Relaxed structures from a DFT study of SiOC(CH3)(CHC(CH3)(O)) adsorbed on Pt(111)

They can include metastable forms and reference structures, such as a clean host or a free molecule. Learned potentials proposed many of the starting structures, and made any amorphous part.

A slab (C5H7O2Pt76Si), relaxed in rev-vdW-DF2 with the first 38 atoms held:
91
Lattice="12.1874 0 0 -6.0937 10.5546 0 0 0 25" pbc="T T F"
Pt 0 0 6
Pt 4.811 0.555 6
Pt 9.622 1.111 6
Pt 2.245 1.667 6
Pt 7.056 2.222 6
Pt -0.321 2.777 6
Pt 4.49 3.333 6
Pt 9.301 3.889 6
Pt 1.924 4.444 6
Pt 6.735 5 6
Pt -0.641 5.555 6
Pt 4.169 6.111 6
Pt -3.207 6.666 6
Pt 1.604 7.222 6
Pt 6.414 7.777 6
Pt -0.962 8.333 6
Pt 3.849 8.888 6
Pt -3.528 9.444 6
Pt 1.283 9.999 6
Pt 3.207 0.37 8.283
Pt 8.018 0.926 8.283
Pt 0.641 1.481 8.283
Pt 5.452 2.037 8.283
Pt 10.263 2.592 8.283
Pt 2.886 3.148 8.283
Pt 7.697 3.703 8.283
Pt 0.321 4.259 8.283
Pt 5.132 4.814 8.283
Pt -2.245 5.37 8.283
Pt 2.566 5.925 8.283
Pt 7.377 6.481 8.283
Pt 0 7.036 8.283
Pt 4.811 7.592 8.283
Pt -2.566 8.147 8.283
Pt 2.245 8.703 8.283
Pt -5.132 9.258 8.283
Pt -0.321 9.814 8.283
Pt 4.49 10.369 8.283
Pt 6.417 0.737 10.536
Pt 11.24 1.275 10.517
Pt 3.853 1.859 10.535
Pt 8.67 2.412 10.528
Pt 1.29 2.945 10.539
Pt 6.11 3.533 10.53
Pt -1.269 4.062 10.529
Pt 3.537 4.627 10.534
Pt 0.672 8.505 10.53
Pt 5.453 9.039 10.547
Pt -1.954 9.642 10.529
Pt 2.899 10.178 10.526
Pt 1.629 0.141 10.587
Pt 8.371 5.22 10.597
Pt 0.973 5.742 10.566
Pt 5.781 6.31 10.578
Pt -1.587 6.85 10.583
Pt 3.171 7.386 10.604
Pt -4.155 7.944 10.599
Pt -0.898 8.543 12.734
Pt 4.835 0.643 12.842
Pt 9.655 1.089 12.829
Pt 2.278 1.653 12.848
Pt 7.087 2.242 12.828
Pt -0.284 2.68 12.841
Pt 4.521 3.348 12.84
Pt 9.321 3.836 12.83
Pt 1.984 4.392 12.831
Pt 6.769 4.97 12.842
Pt 3.833 8.877 12.836
Pt 1.348 10.065 12.827
Pt -6.079 10.537 12.8
Pt -0.596 5.345 12.852
Pt 4.159 6.091 12.857
Pt 6.41 7.73 12.902
Pt -3.119 6.643 13.032
Pt -3.498 9.412 13.015
Pt 1.613 7.212 13.093
Si -0.422 7.03 14.349
O 6.419 8.241 15.038
C -3.391 8.643 15.026
C -2.926 7.191 15.067
C -4.779 8.924 15.427
H -2.665 9.297 15.526
H 7.436 6.149 15.647
O -1.55 7.154 15.56
H 8.946 5.215 15.845
C 8.492 6.21 15.934
H 1.662 0.364 16.125
C -5.026 10.036 16.403
H 6.096 10.291 16.432
H -3.619 6.532 16.989
H -4.694 9.717 17.405

A slab (C5H7O2Pt76Si), relaxed in rev-vdW-DF2 with the first 38 atoms held:
91
Lattice="12.1874 0 0 -6.0937 10.5546 0 0 0 25" pbc="T T F"
Pt 0 0 6
Pt 4.811 0.555 6
Pt 9.622 1.111 6
Pt 2.245 1.667 6
Pt 7.056 2.222 6
Pt -0.321 2.777 6
Pt 4.49 3.333 6
Pt 9.301 3.889 6
Pt 1.924 4.444 6
Pt 6.735 5 6
Pt -0.641 5.555 6
Pt 4.169 6.111 6
Pt -3.207 6.666 6
Pt 1.604 7.222 6
Pt 6.414 7.777 6
Pt -0.962 8.333 6
Pt 3.849 8.888 6
Pt -3.528 9.444 6
Pt 1.283 9.999 6
Pt 3.207 0.37 8.283
Pt 8.018 0.926 8.283
Pt 0.641 1.481 8.283
Pt 5.452 2.037 8.283
Pt 10.263 2.592 8.283
Pt 2.886 3.148 8.283
Pt 7.697 3.703 8.283
Pt 0.321 4.259 8.283
Pt 5.132 4.814 8.283
Pt -2.245 5.37 8.283
Pt 2.566 5.925 8.283
Pt 7.377 6.481 8.283
Pt 0 7.036 8.283
Pt 4.811 7.592 8.283
Pt -2.566 8.147 8.283
Pt 2.245 8.703 8.283
Pt -5.132 9.258 8.283
Pt -0.321 9.814 8.283
Pt 4.49 10.369 8.283
Pt 6.407 0.736 10.535
Pt 3.827 1.851 10.528
Pt 8.669 2.367 10.532
Pt 6.097 3.512 10.536
Pt 3.519 4.626 10.526
Pt 8.333 5.205 10.531
Pt 0.965 5.754 10.53
Pt 5.772 6.298 10.527
Pt 3.218 7.421 10.517
Pt 0.652 8.527 10.541
Pt 5.485 9.078 10.549
Pt -1.929 9.63 10.533
Pt 1.589 0.176 10.58
Pt 11.238 1.31 10.598
Pt 1.238 2.967 10.597
Pt -1.289 4.084 10.582
Pt -1.614 6.852 10.565
Pt -4.135 7.93 10.604
Pt 2.918 10.22 10.584
Pt 9.095 3.835 12.74
Pt 4.793 0.57 12.837
Pt 2.259 1.702 12.841
Pt 6.976 2.198 12.842
Pt 4.463 3.344 12.828
Pt 1.965 4.478 12.83
Pt 6.654 5.013 12.831
Pt -0.479 5.696 12.849
Pt 4.177 6.138 12.827
Pt 1.677 7.29 12.844
Pt 6.44 7.757 12.84
Pt -0.942 8.404 12.829
Pt 3.863 8.897 12.798
Pt 1.289 10.03 12.838
Pt 0.053 0.004 12.903
Pt -3.497 9.436 12.858
Pt 9.646 1.145 13.018
Pt -0.339 2.859 13.025
Pt -3.199 6.668 13.098
Si -2.013 5.001 14.354
C 10.265 1.622 15.026
O 5.706 10.316 15.036
C -0.898 2.752 15.066
C 10.717 0.28 15.428
H 9.336 1.924 15.527
H 0.919 1.692 15.637
O -1.555 3.96 15.563
H 0.976 3.466 15.835
C 0.34 2.576 15.926
H 2.725 10.127 16.122
H 4.108 9.02 16.449
C 3.786 10.067 16.408
H 0.028 2.481 16.983
H 3.884 10.525 17.407

A slab (C5H7O2Pt76Si), relaxed in rev-vdW-DF2 with the first 38 atoms held:
91
Lattice="12.1874 0 0 -6.0937 10.5546 0 0 0 25" pbc="T T F"
Pt 0 0 6
Pt 4.811 0.555 6
Pt 9.622 1.111 6
Pt 2.245 1.667 6
Pt 7.056 2.222 6
Pt -0.321 2.777 6
Pt 4.49 3.333 6
Pt 9.301 3.889 6
Pt 1.924 4.444 6
Pt 6.735 5 6
Pt -0.641 5.555 6
Pt 4.169 6.111 6
Pt -3.207 6.666 6
Pt 1.604 7.222 6
Pt 6.414 7.777 6
Pt -0.962 8.333 6
Pt 3.849 8.888 6
Pt -3.528 9.444 6
Pt 1.283 9.999 6
Pt 3.207 0.37 8.283
Pt 8.018 0.926 8.283
Pt 0.641 1.481 8.283
Pt 5.452 2.037 8.283
Pt 10.263 2.592 8.283
Pt 2.886 3.148 8.283
Pt 7.697 3.703 8.283
Pt 0.321 4.259 8.283
Pt 5.132 4.814 8.283
Pt -2.245 5.37 8.283
Pt 2.566 5.925 8.283
Pt 7.377 6.481 8.283
Pt 0 7.036 8.283
Pt 4.811 7.592 8.283
Pt -2.566 8.147 8.283
Pt 2.245 8.703 8.283
Pt -5.132 9.258 8.283
Pt -0.321 9.814 8.283
Pt 4.49 10.369 8.283
Pt 1.607 0.177 10.539
Pt 6.413 0.735 10.541
Pt 11.225 1.301 10.539
Pt 3.847 1.842 10.543
Pt 8.662 2.409 10.543
Pt 1.28 2.962 10.542
Pt 6.087 3.512 10.54
Pt 3.518 4.628 10.542
Pt 8.336 5.179 10.546
Pt 5.767 6.29 10.539
Pt 3.198 7.404 10.549
Pt -4.168 7.952 10.54
Pt 5.449 9.069 10.537
Pt -1.918 9.609 10.547
Pt 2.886 10.182 10.545
Pt -1.277 4.096 10.581
Pt 0.949 5.747 10.578
Pt -1.599 6.84 10.572
Pt 0.638 8.513 10.554
Pt 4.807 0.552 12.842
Pt 9.62 1.111 12.842
Pt 2.244 1.658 12.837
Pt 7.035 2.225 12.841
Pt -0.327 2.753 12.839
Pt 4.485 3.332 12.84
Pt 1.932 4.425 12.826
Pt 6.718 4.995 12.84
Pt 4.18 6.114 12.838
Pt -3.256 6.665 12.844
Pt 6.411 7.784 12.837
Pt 3.879 8.908 12.849
Pt -3.526 9.44 12.838
Pt 1.287 10.042 12.843
Pt -6.086 10.552 12.833
Pt 9.261 3.861 12.854
Pt 1.681 7.296 12.886
Pt -0.978 8.339 12.881
Pt -0.739 5.473 12.994
Si 0.276 6.715 14.586
O 1.269 5.831 15.746
O -0.247 7.877 15.778
H 3.962 5.669 15.984
H 0.359 10.491 16.022
C 2.112 6.508 16.492
C 0.674 8.476 16.513
C 1.88 7.848 16.822
C 3.329 5.763 16.89
C 0.326 9.855 16.929
H 3.068 4.739 17.193
H -0.71 9.891 17.296
H 2.624 8.387 17.405
H 3.898 6.273 17.675
H 1.019 10.254 17.677

A slab (C5H7O2Pt76Si), relaxed in rev-vdW-DF2 with the first 38 atoms held:
91
Lattice="12.1874 0 0 -6.0937 10.5546 0 0 0 25" pbc="T T F"
Pt 0 0 6
Pt 4.811 0.555 6
Pt 9.622 1.111 6
Pt 2.245 1.667 6
Pt 7.056 2.222 6
Pt -0.321 2.777 6
Pt 4.49 3.333 6
Pt 9.301 3.889 6
Pt 1.924 4.444 6
Pt 6.735 5 6
Pt -0.641 5.555 6
Pt 4.169 6.111 6
Pt -3.207 6.666 6
Pt 1.604 7.222 6
Pt 6.414 7.777 6
Pt -0.962 8.333 6
Pt 3.849 8.888 6
Pt -3.528 9.444 6
Pt 1.283 9.999 6
Pt 3.207 0.37 8.283
Pt 8.018 0.926 8.283
Pt 0.641 1.481 8.283
Pt 5.452 2.037 8.283
Pt 10.263 2.592 8.283
Pt 2.886 3.148 8.283
Pt 7.697 3.703 8.283
Pt 0.321 4.259 8.283
Pt 5.132 4.814 8.283
Pt -2.245 5.37 8.283
Pt 2.566 5.925 8.283
Pt 7.377 6.481 8.283
Pt 0 7.036 8.283
Pt 4.811 7.592 8.283
Pt -2.566 8.147 8.283
Pt 2.245 8.703 8.283
Pt -5.132 9.258 8.283
Pt -0.321 9.814 8.283
Pt 4.49 10.369 8.283
Pt 1.613 0.182 10.534
Pt 6.421 0.733 10.543
Pt 11.232 1.297 10.536
Pt 3.857 1.847 10.538
Pt 8.667 2.41 10.539
Pt 1.291 2.968 10.542
Pt 6.099 3.52 10.536
Pt -1.271 4.082 10.54
Pt 3.531 4.633 10.542
Pt 8.35 5.191 10.545
Pt 5.77 6.298 10.54
Pt -4.159 7.957 10.546
Pt 5.45 9.068 10.537
Pt -1.908 9.616 10.549
Pt 2.888 10.18 10.542
Pt 0.969 5.753 10.577
Pt -1.585 6.854 10.571
Pt 3.184 7.405 10.58
Pt 0.647 8.505 10.582
Pt 0.02 0.006 12.832
Pt 4.818 0.596 12.841
Pt 9.642 1.116 12.833
Pt 2.26 1.673 12.836
Pt 7.067 2.243 12.833
Pt -0.304 2.756 12.835
Pt 4.512 3.349 12.835
Pt 9.306 3.881 12.836
Pt 1.967 4.423 12.839
Pt 6.752 5.003 12.834
Pt 4.211 6.114 12.848
Pt 6.433 7.793 12.839
Pt 3.887 8.909 12.849
Pt -3.53 9.472 12.837
Pt 1.314 10.047 12.838
Pt -0.654 5.456 12.89
Pt -3.215 6.671 12.852
Pt -1.002 8.44 12.924
Pt 1.72 7.247 13.009
Si -0.047 7.024 14.45
H 6.876 7.778 15.341
H -2.691 7.934 15.86
H -1.094 4.187 15.991
O -0.404 6.841 16.05
C -2.767 6.891 16.181
C -1.613 6.204 16.361
C 8.059 6.369 16.446
C 6.956 7.4 16.384
O 7.813 5.188 16.674
H 6 6.951 16.672
C -1.423 4.816 16.84
H 7.185 8.273 17.015
H -2.358 4.406 17.234
H -0.619 4.791 17.591

A slab (C5H7O2Pt76Si), relaxed in rev-vdW-DF2 with the first 38 atoms held:
91
Lattice="12.1874 0 0 -6.0937 10.5546 0 0 0 25" pbc="T T F"
Pt 0 0 6
Pt 4.811 0.555 6
Pt 9.622 1.111 6
Pt 2.245 1.667 6
Pt 7.056 2.222 6
Pt -0.321 2.777 6
Pt 4.49 3.333 6
Pt 9.301 3.889 6
Pt 1.924 4.444 6
Pt 6.735 5 6
Pt -0.641 5.555 6
Pt 4.169 6.111 6
Pt -3.207 6.666 6
Pt 1.604 7.222 6
Pt 6.414 7.777 6
Pt -0.962 8.333 6
Pt 3.849 8.888 6
Pt -3.528 9.444 6
Pt 1.283 9.999 6
Pt 3.207 0.37 8.283
Pt 8.018 0.926 8.283
Pt 0.641 1.481 8.283
Pt 5.452 2.037 8.283
Pt 10.263 2.592 8.283
Pt 2.886 3.148 8.283
Pt 7.697 3.703 8.283
Pt 0.321 4.259 8.283
Pt 5.132 4.814 8.283
Pt -2.245 5.37 8.283
Pt 2.566 5.925 8.283
Pt 7.377 6.481 8.283
Pt 0 7.036 8.283
Pt 4.811 7.592 8.283
Pt -2.566 8.147 8.283
Pt 2.245 8.703 8.283
Pt -5.132 9.258 8.283
Pt -0.321 9.814 8.283
Pt 4.49 10.369 8.283
Pt 1.616 0.184 10.541
Pt 6.418 0.731 10.545
Pt 11.23 1.291 10.539
Pt 8.658 2.4 10.54
Pt 1.295 2.956 10.542
Pt -1.284 4.067 10.542
Pt 8.326 5.175 10.549
Pt 0.972 5.729 10.543
Pt -1.605 6.84 10.538
Pt 3.215 7.394 10.546
Pt -4.167 7.957 10.542
Pt 0.645 8.506 10.538
Pt 5.454 9.067 10.544
Pt -1.92 9.626 10.541
Pt 2.89 10.174 10.541
Pt 3.87 1.867 10.581
Pt 6.091 3.512 10.572
Pt 3.549 4.621 10.576
Pt 5.777 6.287 10.555
Pt 0.008 0.005 12.838
Pt 9.641 1.114 12.837
Pt 2.249 1.64 12.839
Pt 7.098 2.182 12.844
Pt -0.313 2.773 12.834
Pt 9.307 3.881 12.839
Pt 1.916 4.432 12.824
Pt -0.638 5.551 12.838
Pt -3.202 6.654 12.842
Pt 1.603 7.227 12.837
Pt 6.446 7.807 12.841
Pt -0.956 8.305 12.839
Pt -3.514 9.428 12.843
Pt 1.293 9.985 12.843
Pt 4.827 0.493 12.853
Pt 6.754 4.99 12.883
Pt 4.172 6.218 12.883
Pt 3.851 8.922 12.851
Pt 4.514 3.197 12.993
Si 4.682 4.792 14.585
O 3.337 4.869 15.725
O 5.855 5.25 15.791
H 1.311 6.655 15.927
H 7.255 7.544 16.038
C 3.205 5.946 16.464
C 5.613 6.329 16.515
C 1.811 6.276 16.842
C 4.31 6.736 16.804
C 6.824 7.069 16.941
H 1.27 5.367 17.137
H 7.583 6.369 17.318
H 4.155 7.645 17.38
H 1.756 7.04 17.625
H 6.602 7.842 17.684
